Relaxed structures from a DFT study of interstitial O in a stack of amorphous HfO2 between Ti3AlC(001) electrodes

They can include metastable forms and reference structures, such as a clean host or a free molecule. Learned potentials proposed many of the starting structures, and made any amorphous part.

A periodic cell (Al24C16Hf63O127Ti56, net moment 1.9 μB), relaxed in r2SCAN:
286
Lattice="11.7866 0 0 0 11.7866 0 0.6227 -0.4848 26.7096" pbc="T T T"
Al 10.29 2.403 0.019
Al 1.437 5.037 -0.002
Ti 1.814 8.08 0.042
Ti 4.418 10.855 0.005
Al 7.349 10.964 0.004
Al 4.362 2.108 0.106
Ti 7.207 2.412 0.057
Al 4.558 7.994 0.194
Al 1.633 10.801 0.167
Al 7.399 5.109 0.311
Ti 8.953 9.543 1.728
Ti 8.923 0.714 1.812
Ti 5.949 0.673 1.923
Ti 0.066 3.647 1.948
Ti 2.972 3.643 1.904
Ti 0.099 6.578 1.88
C 1.546 2.138 1.996
C 10.379 5.128 1.981
Ti 2.985 6.505 2.038
Ti 8.991 6.648 2.022
C 7.483 8.055 2.007
Ti 6.03 9.548 1.977
C 10.403 11.003 2.026
Ti 3.005 0.629 2.128
C 7.428 2.153 2.096
Ti 8.9 3.653 2.136
C 4.494 5.084 2.056
C 1.567 8.036 2.121
Ti 0.104 9.53 2.103
C 4.496 10.967 2.1
Ti 0.077 0.683 2.224
Ti 5.928 3.598 2.22
Ti 5.971 6.591 2.242
Ti 3.088 9.451 2.235
Al 4.489 2.129 4.14
Al 10.365 2.18 4.11
Ti 1.571 2.307 4.084
Ti 4.333 5.032 4.141
Al 1.533 5.085 4.127
Al 7.49 5.093 4.115
Ti 10.547 5.161 4.089
Al 4.515 8.037 4.141
Al 10.409 8.075 4.093
Ti 7.533 8.246 4.079
Al 1.547 10.987 4.146
Al 7.448 11.021 4.116
Ti 10.213 10.986 4.102
Ti 7.452 1.996 4.152
Ti 1.484 7.875 4.167
Ti 4.662 11.026 4.168
Ti 5.984 6.578 5.99
Ti 3.019 0.688 6.132
Ti 11.791 0.768 6.085
C 1.544 2.168 6.121
Ti 5.976 3.621 6.128
Ti 8.94 6.619 6.051
C 7.435 8.067 6.141
Ti 3.065 9.495 6.075
Ti 11.84 9.534 6.119
C 7.431 2.167 6.224
Ti 8.979 3.593 6.155
C 4.514 5.092 6.233
C 10.4 5.138 6.157
C 1.564 8.065 6.234
C 10.379 11.037 6.177
Ti 5.949 0.694 6.342
Ti 3.087 3.566 6.342
Ti 11.9 3.684 6.331
Ti 3.007 6.524 6.253
Ti 5.999 9.564 6.295
Ti 8.867 9.591 6.315
C 4.486 10.989 6.256
Ti 8.878 0.688 6.39
Ti 11.894 6.583 6.403
Al 7.465 5.177 7.95
Al 4.587 7.905 8.017
Al 1.494 11.056 7.96
Al 1.701 5.077 8.123
Al 10.322 8.072 8.056
Al 4.443 2.01 8.215
Ti 1.542 2.05 8.171
Al 10.4 2.219 8.226
Ti 10.18 5.198 8.218
Ti 7.456 7.88 8.219
Ti 1.783 8.448 8.243
Ti 7.408 2.411 8.297
Ti 4.863 5.017 8.325
Ti 10.426 10.908 8.29
Al 7.353 11.076 8.255
Ti 4.214 10.936 8.36
O 4.076 1.081 9.917
O 1.646 5.28 9.941
Hf 11.941 6.893 9.956
O 6.704 11.191 9.95
O 1.303 2.263 10.085
O 10.565 2.62 10.065
O 10.672 5.297 10.117
Hf 3.389 6.552 10.236
O 7.415 8.072 10.247
O 4.18 10.056 10.167
O 7.321 2.411 10.283
O 10.226 10.765 10.257
O 4.744 4.952 10.619
O 1.872 8.045 10.627
Hf 6.555 6.142 10.797
Hf 9.341 8.95 10.773
O 1.349 -0.196 10.944
Hf 11.252 0.69 10.865
Hf 0.282 3.938 10.882
Hf 5.943 1.025 10.994
Hf 5.955 9.524 11.048
O 4.994 7.539 11.165
Hf 2.476 9.961 11.206
Hf 2.693 1.586 11.448
O 8.296 5.236 11.404
O 10.934 7.908 11.418
Hf 8.71 3.155 11.646
O 9.507 1.314 11.79
O 0.406 5.852 12.015
O 8.081 10.087 11.992
O 4.548 2.42 12.073
O 2.176 3.593 12.144
O 5.389 11.171 12.157
O 10.576 3.948 12.396
Hf 10.061 6.053 12.435
O 8.732 7.639 12.504
O 7.123 1.064 12.649
O 0.789 1.633 12.558
O 3.093 6.311 12.595
O 2.969 -0.056 12.739
Hf 4.146 4.302 12.699
O 10.982 11.429 12.701
O 3.654 9.197 12.774
O 1.106 9.546 12.849
O 6.18 8.695 12.914
Hf 8.942 -0.15 13.009
O 5.771 5.669 12.971
Hf 1.124 7.514 12.982
O 7.573 3.496 13.244
Hf 4.618 7.524 13.458
Hf 1.015 11.495 13.543
Hf 7.882 8.729 13.925
Hf 1.051 3.112 14.041
O 11.183 7.074 13.992
Hf 4.588 10.83 13.974
O 9.55 9.945 14.207
O 9.139 5.552 14.328
Hf 6.761 1.903 14.458
O 2.967 4.015 14.5
O 6.832 10.615 14.535
O 8.692 1.06 14.586
O 5.414 3.55 14.646
Hf 7.053 5.038 14.589
O 4.83 0.991 14.733
O 11.249 2.304 14.753
O 2.04 7.607 14.781
O 6.897 7.21 14.933
O 2.051 1.568 14.987
O 4.664 8.969 15.152
O 2.745 10.751 15.218
O 0.72 4.953 15.26
O 4.333 6.507 15.312
O 12.016 11.108 15.361
Hf 10.672 5.913 15.646
O 7.944 3.268 15.719
Hf 3.806 2.545 15.766
Hf 2.567 5.704 15.883
Hf 10.594 9.792 15.895
Hf 9.811 2.006 15.98
Hf 2.83 8.917 16.123
O 8.597 8.985 16.302
O 6.787 0.948 16.419
Hf 7.571 10.87 16.391
O 9.575 -0.272 16.472
O 10.259 4.018 16.567
O 6.619 5.27 16.648
O 11.132 7.837 16.622
Hf 5.794 7.557 16.671
Hf 1.681 0.098 16.806
O 3.476 4.342 16.991
O 9.173 6.282 17.008
O 6.186 9.696 17.23
O 11.52 1.084 17.32
O 1.398 9.839 17.322
O 2.245 2.081 17.408
Hf 8.417 4.431 17.392
O 2.02 7.126 17.365
O 4.936 2.413 17.559
O 3.678 -0.145 17.676
O 4.004 8.742 17.819
O 8.956 1.993 17.942
O 4.734 6.42 17.929
Hf 9.133 8.004 18.083
O 10.466 9.768 18.078
Hf 6.892 1.538 18.322
O 7.137 7.473 18.295
O 7.868 -0.3 18.431
Hf 5.043 4.463 18.37
Hf 0.465 8.368 18.414
Hf 9.934 0.058 18.512
Hf 0.481 2.455 18.709
O 6.989 3.567 18.677
Hf 4.991 10.405 18.712
Hf 3.505 1.53 19.028
O 1.625 0.322 19.109
O 11.757 4.325 19.097
Hf 3.34 7.201 19.239
O 8.943 5 19.289
O 10.731 7.228 19.341
O 5.429 0.57 19.482
O 10.815 1.567 19.812
O 3.519 5.277 19.767
O 1.502 7.516 19.925
O 1.989 2.786 19.955
O 4.75 3.056 20.044
O 8.593 8.57 20
O 6.101 5.413 20.089
O 12.219 9.716 20.111
O 3.578 10.015 20.187
Hf 10.639 5.347 20.27
Hf 6.791 7.417 20.315
O 6.295 9.763 20.273
O 9.54 11.271 20.429
O 7.572 1.927 20.645
Hf 7.654 4.106 20.646
O 4.756 7.695 20.625
Hf 1.839 11.014 20.856
O 3.389 0.977 21.102
Hf 9.46 1.363 21.333
O 9.612 3.631 21.443
O 8.111 6.139 21.42
Hf 8.231 9.97 21.389
Hf 5.361 1.644 21.546
Hf 4.491 4.877 21.513
Hf 11.638 8.387 21.574
O 0.813 0.734 21.832
Hf 1.867 2.495 21.926
O 11.268 6.308 21.928
Hf 4.823 9.516 21.856
O 6.249 3.587 22.136
O 5.436 -0.322 22.27
O 6.965 8.452 22.274
O 3.637 3.266 22.419
O 8.352 -0.021 22.52
O 9.811 9.033 22.46
O 12.282 3.861 22.576
O 1.351 7.722 22.641
O 3.082 10.5 22.621
O 3.047 5.719 22.659
O 0.641 10.082 22.71
O 5.66 6.102 22.791
O 10.359 1.574 23.155
Hf 7.529 6.575 23.306
O 4.06 8.332 23.375
Hf 1.1 5.814 23.465
Hf 10.338 3.824 23.554
O 5.166 1.815 23.678
O 8.329 4.616 23.664
Hf 0.601 0.115 23.794
O 2.267 1.523 23.793
Hf 4.071 0.041 23.964
Hf 2.165 9.007 23.982
Hf 6.694 3.457 24.249
Hf 4.215 6.505 24.285
Hf 9.009 0.358 24.392
O 11.195 5.332 24.566
Hf 9.816 9.028 24.579
O 10.714 10.959 24.611
O 7.844 1.938 24.709
Hf 3.538 2.998 24.716
O 4.908 4.522 24.668
O 8.522 7.505 24.731
O 2.264 7.051 24.834
O 2.101 4.443 24.859
O 11.56 8.19 24.921
O 8.201 10.38 24.884
O 5.061 10.491 24.852
O 2.093 10.958 24.925
O 10.455 3.023 25.333
O 12.067 0.944 25.667
Ti 10.889 4.631 26.566
Ti 7.918 7.341 26.648
Ti 1.996 1.311 26.668
Ti 5.38 4.68 26.696
Al 11.289 7.674 26.697
Ti 11.271 10.913 26.703
